Relaxed structures: Im-3m Na(110) on P42/mnm CrO2(110)

3 cells of Na(110) on 2 of CrO2(110), with [1-10] along [001]; the film is strained by −0.7% and −1.5% in the plane and +1.1% along its normal. The learned potential PET-MAD placed the film on the substrate, for up to three pairs of terminations. DFT then relaxed up to 6 Å on each side of the interface, with the rest of the substrate held and the rest of the film rigid, and the same atoms of each slab alone.

The interface (16 Cr, 12 Na and 32 O atoms), relaxed in r2SCAN+rVV10:
60
Lattice="-5.8283 0 0 -2.9141 -6.2314 0 0 0 35.84" pbc="T T F"
O -2.914 0 6.792
O 0 0 6.792
O -7.285 -4.346 8.022
O -4.371 -4.346 8.022
Cr -5.828 -3.116 8.022
Cr -2.914 -3.116 8.022
O -4.371 -1.886 8.022
O -1.457 -1.886 8.022
Cr -4.371 0 8.022
Cr -1.457 0 8.022
O -2.914 0 9.252
O 0 0 9.252
O -5.828 -3.116 9.908
O -2.914 -3.116 9.908
O -7.285 -5.002 11.138
O -4.371 -5.002 11.138
Cr -4.371 -3.116 11.138
Cr -1.457 -3.116 11.138
O -4.371 -1.23 11.138
O -1.457 -1.23 11.138
Cr -2.914 0 11.138
Cr 0 0 11.138
O -5.828 -3.116 12.367
O -2.914 -3.116 12.367
O -2.914 0 13.023
O 0 0 13.023
Cr -4.371 -6.216 14.199
Cr -4.371 -0.015 14.2
O -7.285 -4.348 14.276
O -4.371 -4.342 14.28
Cr -5.833 -3.115 14.289
Cr -2.908 -3.115 14.29
O -4.372 -1.888 14.278
O -1.457 -1.883 14.27
O -2.913 -0.001 15.471
O -0.001 0 15.471
O -5.846 -3.111 16.213
O -2.897 -3.112 16.213
Cr -5.826 -6.226 17.211
Cr -2.917 -6.225 17.212
Cr -4.371 -3.109 17.399
O -4.371 -5.028 17.531
Cr -7.284 -3.119 17.489
O -4.373 -1.193 17.527
O -7.283 -5.063 17.622
O -1.46 -1.163 17.665
O -5.778 -3.109 18.769
O -2.965 -3.11 18.772
Na -4.369 -1.55 19.733
Na -4.372 -4.634 19.759
Na -1.457 -2.76 20.299
Na -7.308 -5.096 23.095
Na -1.481 -0.774 23.243
Na -4.392 -2.914 23.294
Na -4.418 -4.99 26.237
Na -1.504 -2.913 26.237
Na -4.418 -0.836 26.237
Na -7.333 -4.986 29.225
Na -4.418 -2.909 29.225
Na -1.504 -0.832 29.225

The slab of P42/mnm CrO2(110) alone (16 Cr and 32 O atoms), relaxed in r2SCAN+rVV10:
48
Lattice="-5.8283 0 0 -2.9141 -6.2314 0 0 0 25.6" pbc="T T F"
O -2.914 0 6.897
O 0 0 6.897
O -7.285 -4.346 8.127
O -4.371 -4.346 8.127
Cr -5.828 -3.116 8.127
Cr -2.914 -3.116 8.127
O -4.371 -1.886 8.127
O -1.457 -1.886 8.127
Cr -4.371 0 8.127
Cr -1.457 0 8.127
O -2.914 0 9.356
O 0 0 9.356
O -5.828 -3.116 10.012
O -2.914 -3.116 10.012
O -7.285 -5.002 11.242
O -4.371 -5.002 11.242
Cr -4.371 -3.116 11.242
Cr -1.457 -3.116 11.242
O -4.371 -1.23 11.242
O -1.457 -1.23 11.242
Cr -2.914 0 11.242
Cr 0 0 11.242
O -5.828 -3.116 12.472
O -2.914 -3.116 12.472
O -2.914 0 13.128
O 0 0 13.128
Cr -4.371 -6.225 14.313
Cr -4.372 -0.006 14.313
O -7.285 -4.349 14.357
O -4.372 -4.343 14.377
Cr -5.838 -3.115 14.389
Cr -2.909 -3.116 14.39
O -4.372 -1.888 14.378
O -1.457 -1.882 14.358
O -2.914 -0.002 15.576
O 0.001 0.001 15.576
O -5.868 -3.115 16.273
O -2.874 -3.115 16.265
Cr -5.825 0 17.333
Cr -2.91 0 17.331
Cr -4.36 -3.116 17.438
O -4.367 -5.024 17.543
O -4.37 -1.208 17.543
O -7.276 -5.053 17.63
O -1.455 -1.179 17.629
Cr -7.268 -3.116 17.739
O -5.892 -3.115 18.679
O -2.84 -3.117 18.658

The strained slab of Im-3m Na(110) alone (12 Na atoms), relaxed in r2SCAN+rVV10:
12
Lattice="-5.8283 0 0 -2.9141 -6.2314 0 0 0 22.4" pbc="T T F"
Na -4.427 -4.931 6.717
Na -1.513 -2.854 6.717
Na -4.427 -0.777 6.717
Na -7.341 -4.931 9.708
Na -4.427 -2.854 9.708
Na -1.513 -0.777 9.708
Na -4.426 -4.936 12.695
Na -1.512 -2.859 12.695
Na -4.426 -0.782 12.695
Na -7.34 -4.932 15.683
Na -4.426 -2.855 15.683
Na -1.512 -0.778 15.683
